Relaxed structures: P63/mmc Ru2B3(10-12) on Fm-3m Al(100)

2 cells of Ru2B3(10-12) on 10 of Al(100), with [1-210] along [011]; the film is strained by +2.5% and −3.2% in the plane and +0.2% along its normal. The learned potential PET-MAD placed the film on the substrate, for up to three pairs of terminations. DFT then relaxed up to 6 Å on each side of the interface, with the rest of the substrate held and the rest of the film rigid, and the same atoms of each slab alone.

The interface (60 Al, 60 B and 40 Ru atoms), relaxed in r2SCAN+rVV10:
160
Lattice="5.6254 0 0 0 14.0635 0 0 0 35.84" pbc="T T F"
Al 1.404 1.403 6.636
Al 4.217 1.403 6.636
Al 1.404 4.216 6.636
Al 4.217 4.216 6.636
Al 1.404 7.028 6.636
Al 4.217 7.028 6.636
Al 1.404 9.841 6.636
Al 4.217 9.841 6.636
Al 1.404 12.654 6.636
Al 4.217 12.654 6.636
Al 2.81 2.811 8.666
Al 5.623 2.811 8.666
Al 2.81 5.624 8.666
Al 5.623 5.624 8.666
Al 2.81 8.436 8.666
Al 5.623 8.436 8.666
Al 2.81 11.249 8.666
Al 5.623 11.249 8.666
Al 2.81 14.062 8.666
Al 5.623 14.062 8.666
Al 1.406 1.406 10.68
Al 4.219 1.406 10.68
Al 1.406 4.219 10.68
Al 4.219 4.219 10.68
Al 1.406 7.032 10.68
Al 4.219 7.032 10.68
Al 1.406 9.844 10.68
Al 4.219 9.844 10.68
Al 1.406 12.657 10.68
Al 4.219 12.657 10.68
Al 0 0.039 12.621
Al 2.813 0.039 12.621
Al 0.001 2.843 12.708
Al 2.813 2.843 12.708
Al 0.001 8.361 12.686
Al 2.813 8.361 12.686
Al 0.001 11.258 12.677
Al 2.813 11.258 12.677
Al 0.001 5.627 12.779
Al 2.813 5.627 12.779
Al 1.408 9.707 14.573
Al 4.22 9.707 14.573
Al 1.408 12.815 14.632
Al 4.22 12.815 14.632
Al 1.408 1.401 14.701
Al 4.22 1.401 14.701
Al 1.408 4.293 14.852
Al 4.221 4.293 14.852
Al 1.408 6.984 14.921
Al 4.221 6.984 14.922
Al 0.002 11.246 16.225
Al 2.815 11.246 16.225
Al 0.002 2.762 16.578
Al 2.815 2.762 16.578
Al 0.003 8.385 16.897
Al 2.816 8.385 16.897
Al 0.004 13.936 17.149
Al 2.817 13.936 17.149
Al 0.002 5.593 17.212
Al 2.815 5.593 17.212
B 0.003 10.246 18.123
B 2.816 10.246 18.123
Ru 1.409 11.822 18.287
Ru 4.222 11.822 18.287
Ru 1.41 1.788 18.482
Ru 4.222 1.788 18.482
B 0.003 3.485 18.705
B 2.816 3.485 18.705
B 0.003 7.314 18.82
B 2.816 7.314 18.82
Ru 1.409 9.046 19.19
Ru 4.222 9.046 19.19
B 1.41 13.745 19.207
B 4.222 13.745 19.207
B 0.003 0.713 19.739
B 2.816 0.713 19.739
Ru 0.003 5.329 19.763
Ru 2.816 5.329 19.762
B 1.41 6.983 19.947
B 4.222 6.983 19.947
B 1.41 11.037 20.267
B 4.222 11.037 20.267
Ru 0.003 12.731 20.564
Ru 2.816 12.731 20.564
Ru 0.004 2.697 20.792
Ru 2.816 2.697 20.792
B 1.41 4.359 21.059
B 4.222 4.359 21.059
B 1.409 8.344 21.244
B 4.222 8.344 21.244
B 0.004 0.632 21.561
B 2.816 0.632 21.561
Ru 0.003 10.022 21.555
Ru 2.816 10.022 21.555
B 1.41 1.674 22.091
B 4.223 1.674 22.091
Ru 1.409 6.332 22.096
Ru 4.222 6.332 22.096
B 0.003 7.974 22.356
B 2.816 7.974 22.356
B 0.003 12.015 22.594
B 2.816 12.015 22.594
Ru 1.41 13.675 22.878
Ru 4.223 13.675 22.878
Ru 1.41 3.642 23.109
Ru 4.223 3.642 23.109
B 0.002 5.304 23.393
B 2.815 5.304 23.393
B 0.003 9.335 23.622
B 2.816 9.335 23.622
B 1.411 1.579 23.909
B 4.223 1.579 23.909
Ru 1.41 10.987 23.897
Ru 4.222 10.987 23.897
B 0.004 2.641 24.429
B 2.817 2.641 24.429
Ru 0.003 7.282 24.429
Ru 2.815 7.282 24.429
B 1.41 8.935 24.709
B 4.222 8.935 24.709
B 1.412 12.978 24.948
B 4.224 12.978 24.948
Ru 0.004 0.564 25.202
Ru 2.817 0.564 25.202
Ru 0.004 4.609 25.439
Ru 2.817 4.609 25.439
B 1.411 6.259 25.748
B 4.223 6.259 25.748
B 1.412 10.292 25.966
B 4.224 10.292 25.966
B 0.006 2.541 26.24
B 2.819 2.541 26.24
Ru 0.004 11.944 26.223
Ru 2.817 11.944 26.223
Ru 1.41 8.223 26.749
Ru 4.223 8.223 26.749
B 1.411 3.609 26.78
B 4.224 3.609 26.78
B 0.005 9.891 27.038
B 2.818 9.891 27.038
B 0.006 14.028 27.41
B 2.818 14.028 27.41
Ru 1.412 1.592 27.516
Ru 4.224 1.592 27.516
Ru 1.414 5.608 27.784
Ru 4.227 5.608 27.784
B 0.006 7.227 28.197
B 2.819 7.227 28.197
B 0.007 11.276 28.412
B 2.82 11.276 28.412
Ru 1.412 12.831 28.444
Ru 4.224 12.831 28.444
B 1.411 3.473 28.624
B 4.224 3.473 28.624
B 0.008 4.378 28.768
B 2.821 4.378 28.768
Ru 0.006 9.23 28.977
Ru 2.819 9.23 28.977
B 1.413 10.726 29.252
B 4.226 10.726 29.252

The strained slab of P63/mmc Ru2B3(10-12) alone (60 B and 40 Ru atoms), relaxed in r2SCAN+rVV10:
100
Lattice="5.6254 0 0 0 14.0635 0 0 0 25.6" pbc="T T F"
B 0.014 10.313 7.194
B 2.822 10.307 7.198
Ru 1.417 11.741 7.455
Ru 4.229 11.726 7.462
Ru 1.419 1.795 7.664
Ru 4.241 1.795 7.696
B 0.034 3.435 7.726
B 2.822 7.43 8.092
B 5.621 7.422 8.066
B 4.035 3.845 8.167
B 4.215 13.732 8.245
B 1.41 13.787 8.166
Ru 1.409 9.033 8.287
Ru 4.229 9.018 8.298
B 0.015 0.697 8.754
B 2.825 0.688 8.795
Ru 5.623 5.328 8.845
Ru 2.842 5.395 8.886
B 1.395 6.976 8.996
B 4.231 6.979 9.059
B 1.419 11.067 9.35
B 4.225 11.068 9.363
Ru 0.012 12.767 9.646
Ru 2.816 12.748 9.667
Ru 0.021 2.675 9.9
Ru 2.83 2.679 9.871
B 1.431 4.366 10.124
B 4.226 4.355 10.142
B 1.407 8.36 10.33
B 4.224 8.367 10.346
B 0.014 0.615 10.64
B 2.817 0.619 10.633
Ru 0.006 10.031 10.641
Ru 2.815 10.024 10.643
B 1.421 1.665 11.183
B 4.223 1.668 11.181
Ru 1.402 6.336 11.186
Ru 4.22 6.333 11.195
B 0.004 7.979 11.449
B 2.81 7.977 11.447
B 0.005 12.016 11.675
B 2.82 12.006 11.681
Ru 1.415 13.678 11.971
Ru 4.226 13.68 11.967
Ru 1.414 3.64 12.188
Ru 4.225 3.642 12.192
B 0.003 5.307 12.482
B 2.816 5.307 12.482
B 0.004 9.339 12.711
B 2.817 9.339 12.711
B 1.411 1.582 12.998
B 4.224 1.582 12.998
Ru 1.41 10.99 12.986
Ru 4.223 10.99 12.986
B 0.005 2.645 13.518
B 2.817 2.645 13.518
Ru 0.003 7.286 13.518
Ru 2.816 7.286 13.518
B 1.41 8.939 13.798
B 4.223 8.939 13.798
B 1.412 12.982 14.036
B 4.225 12.982 14.036
Ru 0.005 0.568 14.29
Ru 2.817 0.568 14.29
Ru 0.004 4.613 14.527
Ru 2.817 4.613 14.527
B 1.411 6.262 14.836
B 4.224 6.262 14.836
B 1.412 10.295 15.054
B 4.225 10.295 15.054
B 0.006 2.545 15.329
B 2.819 2.545 15.329
Ru 0.005 11.947 15.311
Ru 2.818 11.947 15.311
Ru 1.411 8.227 15.838
Ru 4.223 8.227 15.838
B 1.411 3.613 15.868
B 4.224 3.613 15.868
B 0.005 9.895 16.127
B 2.818 9.895 16.127
B 0.006 14.032 16.498
B 2.819 14.032 16.498
Ru 1.412 1.595 16.605
Ru 4.225 1.595 16.605
Ru 1.414 5.612 16.872
Ru 4.227 5.612 16.872
B 0.007 7.231 17.285
B 2.82 7.231 17.285
B 0.008 11.28 17.501
B 2.821 11.28 17.501
Ru 1.412 12.834 17.533
Ru 4.225 12.834 17.533
B 1.411 3.477 17.712
B 4.224 3.477 17.712
B 0.009 4.382 17.857
B 2.821 4.382 17.857
Ru 0.006 9.233 18.066
Ru 2.819 9.233 18.066
B 1.414 10.729 18.341
B 4.226 10.729 18.341

The interface (60 Al, 60 B and 40 Ru atoms), relaxed in r2SCAN+rVV10:
160
Lattice="5.6254 0 0 0 14.0635 0 0 0 35.84" pbc="T T F"
Al 1.404 1.403 6.686
Al 4.217 1.403 6.686
Al 1.404 4.216 6.686
Al 4.217 4.216 6.686
Al 1.404 7.028 6.686
Al 4.217 7.028 6.686
Al 1.404 9.841 6.686
Al 4.217 9.841 6.686
Al 1.404 12.654 6.686
Al 4.217 12.654 6.686
Al 2.81 2.811 8.715
Al 5.623 2.811 8.715
Al 2.81 5.624 8.715
Al 5.623 5.624 8.715
Al 2.81 8.436 8.715
Al 5.623 8.436 8.715
Al 2.81 11.249 8.715
Al 5.623 11.249 8.715
Al 2.81 14.062 8.715
Al 5.623 14.062 8.715
Al 1.406 1.406 10.729
Al 4.219 1.406 10.729
Al 1.406 4.219 10.729
Al 4.219 4.219 10.729
Al 1.406 7.032 10.729
Al 4.219 7.032 10.729
Al 1.406 9.844 10.729
Al 4.219 9.844 10.729
Al 1.406 12.657 10.729
Al 4.219 12.657 10.729
Al 2.805 2.739 12.66
Al 5.618 2.739 12.66
Al 2.804 5.743 12.697
Al 5.616 5.743 12.697
Al 0.002 8.516 12.754
Al 2.814 8.516 12.754
Al 0.001 13.983 12.759
Al 2.814 13.983 12.759
Al 0.027 11.22 12.854
Al 2.839 11.22 12.854
Al 1.387 4.22 14.441
Al 4.199 4.22 14.441
Al 1.391 1.286 14.677
Al 4.203 1.285 14.677
Al 1.39 7.283 14.791
Al 4.202 7.283 14.79
Al 1.429 12.584 14.874
Al 4.242 12.584 14.873
Al 1.323 9.874 15.78
Al 4.136 9.874 15.779
Al 2.775 5.518 16.317
Al 5.588 5.518 16.317
Al 2.787 2.785 16.374
Al 5.599 2.785 16.374
Al 1.364 0.608 17.435
Al 4.177 0.607 17.435
Al 2.748 8.072 17.471
Al 5.56 8.072 17.471
Al 1.326 12.162 17.481
Al 4.138 12.161 17.48
B 2.758 4.216 18.078
B 5.571 4.216 18.078
B 1.334 10.143 18.203
B 4.146 10.143 18.203
Ru 1.352 5.848 18.405
Ru 4.164 5.848 18.405
B 2.739 11.169 18.759
B 5.552 11.169 18.759
Ru 2.759 2.129 18.862
Ru 5.571 2.129 18.862
B 1.352 3.777 19.115
B 4.165 3.777 19.115
B 1.342 7.737 19.382
B 4.155 7.737 19.383
Ru 2.745 9.304 19.72
Ru 5.558 9.304 19.72
Ru 2.749 13.342 19.697
Ru 5.561 13.342 19.697
B 1.347 0.959 20.059
B 4.16 0.959 20.059
B 1.345 5.056 20.422
B 4.158 5.056 20.422
B 2.747 11.337 20.571
B 5.56 11.337 20.571
Ru 2.751 6.698 20.725
Ru 5.563 6.698 20.725
B 1.342 12.407 21.087
B 4.155 12.407 21.087
Ru 1.346 3.001 21.198
Ru 4.159 3.001 21.198
B 2.751 4.633 21.487
B 5.564 4.633 21.487
B 2.749 8.686 21.75
B 5.562 8.686 21.751
Ru 1.342 10.361 21.963
Ru 4.155 10.361 21.963
Ru 1.344 0.301 22.16
Ru 4.157 0.301 22.16
B 2.751 1.957 22.475
B 5.564 1.957 22.475
B 2.75 6 22.737
B 5.563 6 22.737
Ru 1.344 7.663 23.018
Ru 4.157 7.663 23.018
B 1.344 12.316 22.954
B 4.156 12.316 22.954
Ru 2.748 3.955 23.531
Ru 5.561 3.955 23.531
B 2.75 13.362 23.514
B 5.563 13.362 23.514
B 1.344 5.605 23.803
B 4.157 5.605 23.803
B 1.345 9.636 24.036
B 4.158 9.636 24.036
Ru 2.75 11.299 24.295
Ru 5.563 11.299 24.295
Ru 2.75 1.271 24.543
Ru 5.563 1.271 24.543
B 1.344 2.943 24.834
B 4.157 2.943 24.834
B 1.345 6.973 25.065
B 4.157 6.973 25.065
Ru 2.752 8.605 25.308
Ru 5.564 8.605 25.308
B 2.75 13.274 25.333
B 5.563 13.274 25.333
B 1.344 0.258 25.874
B 4.156 0.258 25.874
Ru 1.342 4.917 25.86
Ru 4.155 4.917 25.86
B 2.75 6.58 26.172
B 5.563 6.58 26.172
B 2.755 10.566 26.357
B 5.567 10.566 26.357
Ru 1.344 12.25 26.602
Ru 4.157 12.25 26.602
Ru 1.344 2.177 26.856
Ru 4.157 2.177 26.856
B 2.75 3.886 27.185
B 5.562 3.886 27.185
B 2.755 8.034 27.522
B 5.567 8.034 27.522
B 1.343 0.146 27.73
B 4.155 0.146 27.73
Ru 1.349 9.632 27.657
Ru 4.162 9.632 27.657
Ru 2.752 5.965 28.202
Ru 5.565 5.965 28.202
B 2.748 1.166 28.267
B 5.56 1.166 28.267
B 1.346 7.533 28.414
B 4.159 7.533 28.414
B 1.336 11.424 28.704
B 4.148 11.424 28.704
Ru 2.748 13.073 28.861
Ru 5.561 13.073 28.861
Ru 2.753 3.158 29.045
Ru 5.566 3.158 29.045
B 1.35 4.611 29.219
B 4.162 4.611 29.219

The strained slab of P63/mmc Ru2B3(10-12) alone (60 B and 40 Ru atoms), relaxed in r2SCAN+rVV10:
100
Lattice="5.6254 0 0 0 14.0635 0 0 0 25.6" pbc="T T F"
B 2.742 4.214 7.272
B 5.554 4.214 7.272
Ru 1.335 5.732 7.569
Ru 4.148 5.732 7.569
B 1.336 10.565 7.74
B 4.148 10.564 7.74
B 2.742 11.429 7.907
B 5.555 11.429 7.907
Ru 2.742 2.114 8.057
Ru 5.554 2.114 8.057
B 1.335 3.659 8.099
B 4.148 3.659 8.099
B 1.336 7.735 8.309
B 4.149 7.735 8.309
Ru 2.742 9.323 8.756
Ru 5.555 9.323 8.756
Ru 2.742 13.366 9.021
Ru 5.555 13.366 9.022
B 1.335 0.914 9.126
B 4.148 0.914 9.126
B 1.335 5.042 9.492
B 4.148 5.042 9.492
B 2.742 11.33 9.742
B 5.555 11.33 9.742
Ru 2.742 6.704 9.785
Ru 5.555 6.704 9.785
Ru 1.335 2.999 10.299
Ru 4.148 2.999 10.299
B 1.336 12.373 10.283
B 4.148 12.373 10.283
B 2.741 4.637 10.571
B 5.554 4.637 10.571
B 2.742 8.678 10.787
B 5.555 8.678 10.787
Ru 1.336 10.32 11.087
Ru 4.149 10.32 11.087
Ru 1.336 0.296 11.311
Ru 4.148 0.296 11.311
B 2.742 1.946 11.581
B 5.554 1.946 11.581
B 2.742 5.987 11.82
B 5.555 5.987 11.82
Ru 1.336 7.639 12.1
Ru 4.149 7.639 12.1
B 1.336 12.303 12.091
B 4.148 12.303 12.091
Ru 2.74 3.937 12.638
Ru 5.553 3.937 12.638
B 2.742 13.344 12.62
B 5.555 13.344 12.62
B 1.336 5.588 12.91
B 4.148 5.588 12.91
B 1.337 9.618 13.142
B 4.15 9.618 13.142
Ru 2.742 11.281 13.401
Ru 5.555 11.281 13.401
Ru 2.742 1.253 13.649
Ru 5.555 1.253 13.649
B 1.336 2.925 13.94
B 4.148 2.925 13.94
B 1.336 6.955 14.172
B 4.149 6.955 14.172
Ru 2.743 8.587 14.415
Ru 5.556 8.587 14.415
B 2.742 13.257 14.44
B 5.555 13.257 14.44
B 1.335 0.24 14.98
B 4.148 0.24 14.98
Ru 1.334 4.899 14.967
Ru 4.146 4.899 14.967
B 2.742 6.562 15.279
B 5.555 6.562 15.279
B 2.746 10.548 15.463
B 5.559 10.548 15.463
Ru 1.336 12.232 15.709
Ru 4.149 12.232 15.709
Ru 1.336 2.159 15.962
Ru 4.148 2.159 15.962
B 2.741 3.868 16.291
B 5.554 3.868 16.291
B 2.747 8.017 16.628
B 5.559 8.017 16.628
B 1.334 0.128 16.837
B 4.147 0.128 16.837
Ru 1.341 9.614 16.763
Ru 4.153 9.614 16.763
Ru 2.744 5.947 17.309
Ru 5.557 5.947 17.309
B 2.74 1.148 17.374
B 5.552 1.148 17.374
B 1.338 7.515 17.521
B 4.151 7.515 17.521
B 1.327 11.406 17.81
B 4.14 11.406 17.81
Ru 2.74 13.055 17.968
Ru 5.553 13.055 17.968
Ru 2.745 3.14 18.151
Ru 5.558 3.14 18.151
B 1.342 4.593 18.326
B 4.154 4.593 18.326

The interface (60 Al, 60 B and 40 Ru atoms), relaxed in r2SCAN+rVV10:
160
Lattice="5.6254 0 0 0 14.0635 0 0 0 35.84" pbc="T T F"
Al 1.404 1.403 6.613
Al 4.217 1.403 6.613
Al 1.404 4.216 6.613
Al 4.217 4.216 6.613
Al 1.404 7.028 6.613
Al 4.217 7.028 6.613
Al 1.404 9.841 6.613
Al 4.217 9.841 6.613
Al 1.404 12.654 6.613
Al 4.217 12.654 6.613
Al 2.81 2.811 8.643
Al 5.623 2.811 8.643
Al 2.81 5.624 8.643
Al 5.623 5.624 8.643
Al 2.81 8.436 8.643
Al 5.623 8.436 8.643
Al 2.81 11.249 8.643
Al 5.623 11.249 8.643
Al 2.81 14.062 8.643
Al 5.623 14.062 8.643
Al 1.406 1.406 10.657
Al 4.219 1.406 10.657
Al 1.406 4.219 10.657
Al 4.219 4.219 10.657
Al 1.406 7.032 10.657
Al 4.219 7.032 10.657
Al 1.406 9.844 10.657
Al 4.219 9.844 10.657
Al 1.406 12.657 10.657
Al 4.219 12.657 10.657
Al 2.812 2.817 12.642
Al 5.625 2.817 12.642
Al 2.812 14 12.64
Al 5.625 14 12.64
Al 0 5.681 12.663
Al 2.812 5.681 12.663
Al 0 8.476 12.667
Al 2.812 8.476 12.667
Al 2.812 11.286 12.689
Al 5.625 11.286 12.689
Al 1.406 1.275 14.56
Al 4.218 1.272 14.561
Al 1.406 4.38 14.611
Al 4.218 4.379 14.611
Al 1.406 7.105 14.734
Al 4.219 7.104 14.735
Al 1.406 9.917 14.68
Al 4.219 9.915 14.68
Al 1.404 12.609 14.854
Al 4.217 12.605 14.86
Al 2.812 2.841 16.23
Al 5.624 2.841 16.23
Al 0 8.669 16.626
Al 2.813 8.669 16.626
Al 0 5.732 16.826
Al 2.812 5.732 16.826
Al 2.811 14.03 16.809
Al 5.624 14.03 16.809
Al 2.812 11.407 17.857
Al 5.624 11.407 17.857
Ru 1.405 1.86 18.103
Ru 4.218 1.86 18.104
B 2.811 3.584 18.319
B 5.624 3.584 18.319
B 2.812 7.521 18.463
B 5.625 7.521 18.463
Ru 1.406 9.215 18.75
Ru 4.218 9.215 18.75
B 1.405 13.774 18.768
B 4.218 13.776 18.769
B 2.811 0.781 19.323
B 5.625 0.781 19.323
Ru 2.812 5.487 19.33
Ru 5.624 5.487 19.33
B 1.405 7.149 19.527
B 4.218 7.149 19.527
B 1.405 11.18 19.755
B 4.218 11.18 19.755
Ru 2.812 12.808 20.112
Ru 5.624 12.808 20.112
Ru 2.812 2.828 20.368
Ru 5.625 2.828 20.368
B 1.405 4.494 20.622
B 4.218 4.494 20.622
B 1.405 8.504 20.812
B 4.218 8.504 20.812
B 2.812 0.757 21.129
B 5.625 0.757 21.129
Ru 2.812 10.163 21.11
Ru 5.624 10.163 21.11
B 1.406 1.811 21.657
B 4.218 1.811 21.657
Ru 1.405 6.48 21.659
Ru 4.218 6.48 21.659
B 2.811 8.118 21.922
B 5.624 8.118 21.922
B 2.812 12.15 22.162
B 5.624 12.15 22.162
Ru 1.406 13.815 22.447
Ru 4.218 13.815 22.447
Ru 1.406 3.79 22.678
Ru 4.218 3.79 22.678
B 2.811 5.462 22.957
B 5.624 5.462 22.957
B 2.812 9.478 23.175
B 5.624 9.478 23.175
B 1.406 1.727 23.472
B 4.219 1.727 23.472
Ru 1.405 11.135 23.46
Ru 4.218 11.135 23.46
B 0 2.774 23.988
B 2.812 2.774 23.988
Ru 2.81 7.431 24.005
Ru 5.623 7.431 24.005
B 1.406 9.081 24.277
B 4.218 9.081 24.277
B 1.408 13.102 24.5
B 4.22 13.102 24.5
Ru 0 0.713 24.761
Ru 2.812 0.713 24.761
Ru 2.812 4.76 25.014
Ru 5.624 4.76 25.014
B 1.405 6.41 25.33
B 4.218 6.41 25.33
B 1.407 10.439 25.542
B 4.22 10.439 25.542
B 2.812 2.703 25.798
B 5.625 2.703 25.798
Ru 0.001 12.081 25.778
Ru 2.814 12.081 25.778
B 1.405 3.761 26.327
B 4.218 3.761 26.327
Ru 1.405 8.363 26.335
Ru 4.217 8.363 26.335
B 0 10.054 26.623
B 2.812 10.054 26.623
B 0.003 14.048 26.817
B 2.816 14.048 26.817
Ru 1.406 1.678 27.051
Ru 4.218 1.678 27.051
Ru 1.406 5.711 27.404
Ru 4.219 5.711 27.404
B 0 7.379 27.779
B 2.813 7.379 27.779
B 0.003 11.528 28.045
B 2.816 11.528 28.045
Ru 1.41 13.126 28.121
Ru 4.223 13.126 28.121
B 1.405 3.643 28.191
B 4.218 3.643 28.191
B 2.811 4.606 28.533
B 5.624 4.606 28.533
Ru 0.002 9.433 28.554
Ru 2.815 9.433 28.554
B 1.409 10.918 28.847
B 4.222 10.918 28.847
B 1.394 0.849 29.154
B 4.206 0.849 29.154
Ru 2.81 2.521 29.292
Ru 5.623 2.521 29.292

The strained slab of P63/mmc Ru2B3(10-12) alone (60 B and 40 Ru atoms), relaxed in r2SCAN+rVV10:
100
Lattice="5.6254 0 0 0 14.0635 0 0 0 25.6" pbc="T T F"
Ru 1.418 1.954 7.275
Ru 4.228 1.973 7.254
B 2.832 3.592 7.257
B 2.803 7.702 7.649
B 1.221 4.03 7.696
B 5.624 7.694 7.671
B 1.403 13.927 7.936
B 4.239 14.005 7.913
Ru 1.403 9.194 7.98
Ru 4.217 9.208 7.974
B 0.021 0.836 8.335
B 2.816 0.832 8.259
Ru 0.018 5.541 8.437
Ru 2.807 5.467 8.38
B 4.2 7.119 8.445
B 1.411 7.128 8.534
B 1.415 11.226 8.734
B 4.227 11.224 8.719
Ru 0.001 12.845 9.122
Ru 2.828 12.876 9.107
Ru 0.016 2.839 9.438
Ru 2.826 2.835 9.454
B 1.409 4.513 9.69
B 4.232 4.522 9.676
B 1.405 8.55 9.911
B 4.215 8.541 9.894
B 0.003 0.759 10.174
B 2.824 0.758 10.176
Ru 2.813 10.234 10.19
Ru 5.623 10.223 10.192
B 1.41 1.818 10.723
B 4.229 1.815 10.722
Ru 1.399 6.512 10.725
Ru 4.209 6.516 10.724
B 2.812 8.161 10.987
B 5.616 8.158 10.986
B 0.005 12.181 11.19
B 2.815 12.19 11.192
Ru 1.41 13.833 11.497
Ru 4.224 13.831 11.5
Ru 1.407 3.817 11.74
Ru 4.219 3.814 11.736
B 2.81 5.489 12.015
B 5.614 5.48 12.016
B 2.812 9.509 12.24
B 5.624 9.508 12.24
B 1.406 1.755 12.532
B 4.219 1.755 12.532
Ru 1.405 11.162 12.52
Ru 4.218 11.162 12.52
B 0 2.802 13.047
B 2.812 2.802 13.047
Ru 2.81 7.459 13.065
Ru 5.623 7.459 13.065
B 1.406 9.109 13.337
B 4.218 9.109 13.337
B 1.408 13.129 13.56
B 4.22 13.129 13.56
Ru 0 0.741 13.82
Ru 2.813 0.741 13.82
Ru 2.812 4.788 14.073
Ru 5.625 4.788 14.073
B 1.405 6.438 14.39
B 4.218 6.438 14.39
B 1.407 10.467 14.602
B 4.22 10.467 14.602
Ru 0.001 12.109 14.838
Ru 2.814 12.109 14.838
B 2.812 2.731 14.858
B 5.625 2.731 14.858
B 1.405 3.789 15.387
B 4.218 3.789 15.387
Ru 1.405 8.391 15.395
Ru 4.218 8.391 15.395
B 0 10.082 15.683
B 2.813 10.082 15.683
B 0.003 0.013 15.876
B 2.816 0.013 15.876
Ru 1.406 1.706 16.111
Ru 4.218 1.706 16.111
Ru 1.406 5.739 16.463
Ru 4.219 5.739 16.463
B 0 7.407 16.839
B 2.813 7.407 16.839
B 0.004 11.556 17.105
B 2.816 11.556 17.105
Ru 1.41 13.154 17.18
Ru 4.223 13.154 17.18
B 1.405 3.671 17.251
B 4.218 3.671 17.251
B 2.811 4.634 17.592
B 5.624 4.634 17.592
Ru 0.002 9.461 17.614
Ru 2.815 9.461 17.614
B 1.409 10.946 17.906
B 4.222 10.946 17.906
B 1.394 0.877 18.214
B 4.206 0.877 18.214
Ru 2.811 2.548 18.352
Ru 5.623 2.548 18.352
